Relaxed structures: Fm-3m Ca(111) on Pmc21 AlGaN2(010) [wurtzite (10-10)]

7 cells of Ca(111) on 6 of AlGaN2(010), with [12-3] along [001]; the film is strained by +4.7% and −2.1% in the plane and −0.3% along its normal. The learned potential PET-MAD placed the film on the substrate, for up to three pairs of terminations. DFT then relaxed up to 6 Å on each side of the interface, with the rest of the substrate held and the rest of the film rigid, and the same atoms of each slab alone.

The interface (Al48Ca28Ga48N96), relaxed in r2SCAN+rVV10:
220
Lattice="0 10.1755 0 -9.4244 -5.0877 0 0 0 44.8" pbc="T T F"
N -6.283 -3.123 6.68
N -6.283 1.965 6.68
N -3.141 1.965 6.68
N 0 1.965 6.68
N -3.141 7.052 6.68
N 0 7.052 6.68
Ga -6.283 0.17 6.894
Ga -3.142 0.17 6.894
Ga 0 0.17 6.894
Ga -6.283 5.258 6.894
Ga -3.142 5.258 6.894
Ga 0 5.258 6.894
Al -7.853 -2.557 7.443
Al -7.853 2.531 7.443
Al -4.711 2.531 7.443
Al -1.57 2.531 7.443
Al -4.711 7.619 7.443
Al -1.57 7.619 7.443
N -7.853 -0.666 7.549
N -4.712 -0.666 7.549
N -1.57 -0.666 7.549
N -7.853 4.422 7.549
N -4.712 4.422 7.549
N -1.57 4.422 7.549
N -7.854 -3.193 9.284
N -7.854 1.895 9.284
N -4.713 1.895 9.284
N -1.571 1.895 9.284
N -4.713 6.983 9.284
N -1.571 6.983 9.284
Al -7.854 0.012 9.368
Al -4.712 0.012 9.368
Al -1.571 0.012 9.368
Al -7.854 5.1 9.368
Al -4.712 5.1 9.368
Al -1.571 5.1 9.368
Ga -6.283 -2.558 10.212
N -6.283 -0.589 10.194
N -3.142 -0.589 10.194
Ga -6.283 2.53 10.212
Ga -3.142 2.53 10.212
Ga 0 2.53 10.212
N -6.283 4.499 10.194
N -3.142 4.499 10.194
N 0 4.499 10.194
Ga -3.142 7.618 10.212
Ga 0 7.618 10.212
N 0 9.587 10.194
N -6.283 -3.124 12.081
Ga -6.283 0.002 12.052
Ga -3.141 0.002 12.052
Ga 0 0.002 12.052
N -6.283 1.963 12.081
N -3.141 1.963 12.081
N 0 1.963 12.081
Ga -6.283 5.09 12.052
Ga -3.141 5.09 12.052
Ga 0 5.09 12.052
N -3.141 7.051 12.081
N 0 7.051 12.081
Al -7.854 -2.544 12.953
Al -4.712 -2.544 12.953
N -7.854 -0.655 12.99
N -4.712 -0.655 12.99
N -1.571 -0.655 12.99
Al -7.854 2.544 12.953
Al -4.712 2.544 12.953
Al -1.571 2.544 12.953
N -7.854 4.433 12.99
N -4.712 4.433 12.99
N -1.571 4.433 12.99
Al -1.571 7.632 12.953
N -7.854 -3.199 14.718
N -7.854 1.889 14.718
N -4.712 1.889 14.718
N -1.571 1.889 14.718
N -4.712 6.976 14.718
N -1.571 6.977 14.718
Al -7.854 0 14.755
Al -4.712 0 14.755
Al -1.571 0 14.755
Al -7.854 5.088 14.755
Al -4.712 5.088 14.755
Al -1.571 5.088 14.755
N -6.283 -0.58 15.627
N -3.141 -0.58 15.627
N -6.283 4.507 15.627
N -3.141 4.507 15.627
N 0 4.507 15.627
N 0 9.595 15.627
Ga -6.283 -2.542 15.656
Ga -6.283 2.546 15.656
Ga -3.141 2.546 15.656
Ga 0 2.546 15.656
Ga -3.141 7.634 15.656
Ga 0 7.634 15.656
N -6.283 -3.124 17.516
Ga -6.283 0.002 17.487
Ga -3.141 0.002 17.487
Ga 0 0.002 17.487
N -6.283 1.963 17.516
N -3.141 1.963 17.516
N 0 1.963 17.516
Ga -6.283 5.09 17.487
Ga -3.141 5.09 17.487
Ga 0 5.09 17.487
N -3.141 7.051 17.516
N 0 7.051 17.516
Al -7.854 -2.544 18.388
Al -4.712 -2.544 18.388
N -7.854 -0.655 18.425
N -4.712 -0.655 18.425
N -1.571 -0.655 18.425
Al -7.854 2.544 18.388
Al -4.712 2.544 18.388
Al -1.571 2.544 18.388
N -7.854 4.433 18.425
N -4.712 4.433 18.425
N -1.571 4.433 18.425
Al -1.571 7.632 18.388
N -7.854 -3.199 20.153
Al -7.854 0 20.19
Al -4.712 0 20.19
Al -1.571 0 20.19
N -7.854 1.889 20.153
N -4.712 1.889 20.153
N -1.571 1.889 20.153
Al -7.854 5.088 20.19
Al -4.712 5.088 20.19
Al -1.571 5.088 20.19
N -4.712 6.976 20.153
N -1.571 6.977 20.153
Ga -6.283 -2.542 21.091
N -6.283 -0.58 21.062
N -3.141 -0.58 21.062
Ga -6.283 2.546 21.091
Ga -3.141 2.546 21.091
Ga 0 2.546 21.091
N -6.283 4.507 21.062
N -3.141 4.507 21.062
N 0 4.507 21.062
Ga -3.141 7.634 21.091
Ga 0 7.634 21.091
N 0 9.595 21.062
Ga -9.412 -5.079 22.909
N -6.274 -3.127 22.95
Ga -6.278 0.009 22.901
Ga -3.143 0.009 22.904
Ga -6.288 5.095 22.91
Ga -3.131 5.093 22.913
Ga -0.016 5.096 22.91
N -9.421 1.963 22.953
N -6.288 1.964 22.951
N -3.131 1.966 22.961
N -0.007 1.964 22.956
N -3.148 7.047 22.954
Al -7.85 -2.542 23.804
N -7.855 -0.66 23.797
N -4.712 -0.66 23.832
N -1.567 -0.657 23.8
Al -4.713 2.553 23.81
N -4.712 4.434 23.819
Al -1.574 7.634 23.821
Al -7.856 2.548 23.856
Al -1.564 2.548 23.88
N -7.848 4.441 23.859
N -1.575 4.442 23.87
Al -4.71 7.622 23.859
Al -7.867 -0.028 25.531
Al -1.559 -0.043 25.542
N -7.822 -3.164 25.575
Al -4.707 0.03 25.564
N -7.861 1.867 25.629
N -4.724 1.916 25.575
Al -4.713 5.038 25.572
Al -7.844 5.118 25.619
Al -1.585 5.129 25.633
N -1.592 7.022 25.59
N -1.546 1.869 25.667
N -4.722 6.955 25.66
N -6.285 -0.517 26.52
N -3.139 -0.498 26.518
N 0 4.547 26.536
N -9.416 4.558 26.542
Ga -9.316 -2.536 26.643
Ga -6.313 -2.479 26.587
Ga -6.249 2.525 26.626
Ga -3.208 2.502 26.642
N -6.276 4.539 26.572
N -3.154 4.533 26.576
Ga -0.045 7.622 26.646
Ga -3.125 7.668 26.67
Ca -7.949 0.411 28.217
Ca -1.464 0.552 28.182
Ca -4.681 5.581 28.258
Ca -4.681 -0.435 28.364
Ca -1.615 4.092 28.373
Ca -7.818 4.245 28.395
Ca -1.587 7.438 29.358
Ca -8.01 -2.681 30.489
Ca -2.858 1.653 31.547
Ca -6.891 1.043 31.768
Ca -4.17 -1.956 31.873
Ca -5.411 4.622 31.89
Ca -0.015 9.199 32.02
Ca -1.314 5.18 32.057
Ca -6.273 -1.376 35.029
Ca -2.234 -0.649 35.029
Ca -8.966 1.531 35.029
Ca -4.927 2.258 35.029
Ca -0.888 2.985 35.029
Ca -7.619 5.165 35.029
Ca -3.58 5.892 35.029
Ca -8.424 -0.889 38.128
Ca -4.385 -0.162 38.128
Ca -0.346 0.565 38.128
Ca -7.078 2.745 38.128
Ca -3.039 3.472 38.128
Ca -5.731 6.379 38.128
Ca -1.692 7.106 38.128

The strained slab of Fm-3m Ca(111) alone (Ca28), relaxed in r2SCAN+rVV10:
28
Lattice="0 10.1755 0 -9.4244 -5.0877 0 0 0 22.4" pbc="T T F"
Ca -5.87 -3.092 6.514
Ca -8.564 -0.185 6.514
Ca -4.524 0.542 6.515
Ca -0.485 1.269 6.514
Ca -7.217 3.449 6.514
Ca -3.178 4.177 6.515
Ca -1.831 7.811 6.514
Ca -8.026 -2.594 9.614
Ca -3.987 -1.867 9.614
Ca -6.681 1.041 9.613
Ca -2.64 1.768 9.614
Ca -9.373 3.949 9.614
Ca -5.334 4.674 9.614
Ca -1.295 5.403 9.613
Ca -6.144 -1.342 12.787
Ca -2.105 -0.615 12.787
Ca -8.837 1.565 12.787
Ca -4.798 2.292 12.787
Ca -0.759 3.019 12.787
Ca -7.491 5.2 12.787
Ca -3.452 5.926 12.787
Ca -8.296 -0.855 15.886
Ca -4.256 -0.128 15.886
Ca -0.217 0.599 15.886
Ca -6.949 2.779 15.886
Ca -2.91 3.506 15.886
Ca -5.603 6.414 15.886
Ca -1.564 7.14 15.886
